Relaxed surfaces of Ga3Ni4Cd2 (I4/mmm)

Miller indices refer to the conventional cell with roughly a = 2.9 Å, c = 28.3 Å. A slab's termination, or an adsorbate's site, needn't be the most stable one. Unless it was free, the lattice is the bulk crystal's, which may come from another functional.

A (001) slab (2 Cd, 3 Ga and 4 Ni atoms), relaxed in RPBE:
9
Lattice="3.0179 0 0 0 3.0179 0 0 0 26.3492" pbc="T T F"
Cd 0 0 7.162
Ni 1.509 1.509 8.998
Ga 0 0 10.31
Ni 1.509 1.509 11.776
Ga 0 0 13.175
Ni 1.509 1.509 14.573
Ga 0 0 16.039
Ni 1.509 1.509 17.352
Cd 0 0 19.188

A (001) slab with H added as an adsorbate (8 Cd, 12 Ga, 1 H and 16 Ni atoms), relaxed in RPBE with the first 20 atoms held:
37
Lattice="6.0359 0 0 0 6.0359 0 0 0 26.3492" pbc="T T F"
Cd 0 0 5.912
Cd 3.018 0 5.912
Cd 0 3.018 5.912
Cd 3.018 3.018 5.912
Ni 1.509 1.509 7.748
Ni 4.527 1.509 7.748
Ni 1.509 4.527 7.748
Ni 4.527 4.527 7.748
Ga 0 0 9.06
Ga 3.018 0 9.06
Ga 0 3.018 9.06
Ga 3.018 3.018 9.06
Ni 1.509 1.509 10.526
Ni 4.527 1.509 10.526
Ni 1.509 4.527 10.526
Ni 4.527 4.527 10.526
Ga 0 0 11.925
Ga 3.018 0 11.925
Ga 0 3.018 11.925
Ga 3.018 3.018 11.925
Ni 1.509 1.531 13.314
Ni 4.527 1.49 13.332
Ni 1.509 4.505 13.314
Ni 4.527 4.546 13.332
Ga 0.019 0 14.78
Ga 2.999 0 14.78
Ga 3.079 3.018 14.782
Ga 5.974 3.018 14.782
Ni 1.509 1.543 16.015
Ni 1.509 4.493 16.015
Ni 4.527 1.408 16.154
Ni 4.527 4.628 16.154
Cd 3.031 3.018 17.82
Cd 6.023 3.018 17.82
Cd 0.029 0 18.015
Cd 2.989 0 18.015
H 1.509 0 19.304

A (001) slab with H added as an adsorbate (8 Cd, 12 Ga, 1 H and 16 Ni atoms), relaxed in RPBE with the first 20 atoms held:
37
Lattice="6.0359 0 0 0 6.0359 0 0 0 26.3492" pbc="T T F"
Cd 0 0 5.912
Cd 3.018 0 5.912
Cd 0 3.018 5.912
Cd 3.018 3.018 5.912
Ni 1.509 1.509 7.748
Ni 4.527 1.509 7.748
Ni 1.509 4.527 7.748
Ni 4.527 4.527 7.748
Ga 0 0 9.06
Ga 3.018 0 9.06
Ga 0 3.018 9.06
Ga 3.018 3.018 9.06
Ni 1.509 1.509 10.526
Ni 4.527 1.509 10.526
Ni 1.509 4.527 10.526
Ni 4.527 4.527 10.526
Ga 0 0 11.925
Ga 3.018 0 11.925
Ga 0 3.018 11.925
Ga 3.018 3.018 11.925
Ni 1.513 1.516 13.331
Ni 4.519 1.512 13.332
Ni 1.513 4.517 13.331
Ni 4.52 4.521 13.332
Ga 3.019 3.015 14.807
Ga 6.028 3.014 14.764
Ga 3.013 6.031 14.764
Ga 6.035 6.032 14.778
Ni 1.475 1.478 16.077
Ni 4.552 1.468 16.084
Ni 1.473 4.548 16.078
Ni 4.555 4.557 16.086
Cd 3.018 3.013 17.849
Cd 6.035 3.007 17.848
Cd 2.994 6.03 17.849
Cd 6.005 6.023 18.111
H 0.038 0.005 19.858
